Relaxed surfaces of Tm2Rh3Ge (R-3m)

Miller indices refer to the conventional cell with roughly a = 5.5 Å, c = 11.7 Å. A slab's termination, or an adsorbate's site, needn't be the most stable one. Unless it was free, the lattice is the bulk crystal's, which may come from another functional.

A (01-12) slab (4 Ge, 12 Rh and 8 Tm atoms), relaxed in RPBE:
24
Lattice="5.1177 0 0 0 11.2188 0 0 0 22.8229" pbc="T T F"
Ge 5.038 0 7.737
Rh 2.383 0 7.83
Tm 1.538 2.704 8.621
Tm 1.538 8.515 8.621
Rh 4.118 1.431 9.538
Rh 4.118 9.788 9.538
Rh 4.113 4.298 9.634
Rh 4.113 6.92 9.634
Tm 1.721 0 10.471
Tm 1.731 5.609 10.47
Rh 0.515 2.773 11.411
Ge 3.074 2.854 11.411
Rh 0.515 8.446 11.411
Ge 3.074 8.364 11.411
Tm 4.428 0 12.352
Tm 4.418 5.609 12.353
Rh 2.035 4.298 13.189
Rh 2.035 6.92 13.189
Rh 2.03 1.431 13.285
Rh 2.03 9.788 13.285
Tm 4.611 2.704 14.202
Tm 4.611 8.515 14.202
Rh 3.766 0 14.993
Ge 1.11 0 15.085

A (01-12) slab with C added as an adsorbate (1 C, 4 Ge, 12 Rh and 8 Tm atoms), relaxed in RPBE with the first 14 atoms held:
25
Lattice="5.1177 0 0 0 11.2188 0 0 0 22.8229" pbc="T T F"
Ge 5.038 0 6.487
Rh 2.383 0 6.58
Tm 1.538 2.704 7.371
Tm 1.538 8.515 7.371
Rh 4.118 1.431 8.288
Rh 4.118 9.788 8.288
Rh 4.113 4.298 8.384
Rh 4.113 6.92 8.384
Tm 1.721 0 9.221
Tm 1.731 5.609 9.22
Rh 0.515 2.773 10.161
Ge 3.074 2.854 10.161
Rh 0.515 8.446 10.161
Ge 3.074 8.364 10.161
Tm 4.435 0 11.115
Tm 4.343 5.61 11.12
Rh 2.012 1.432 12.037
Rh 1.895 4.231 12.049
Rh 1.895 6.989 12.049
Rh 2.012 9.787 12.036
C 0.898 5.609 12.906
Tm 4.548 2.74 12.986
Tm 4.548 8.479 12.986
Rh 3.758 0 13.742
Ge 1.097 0 13.833
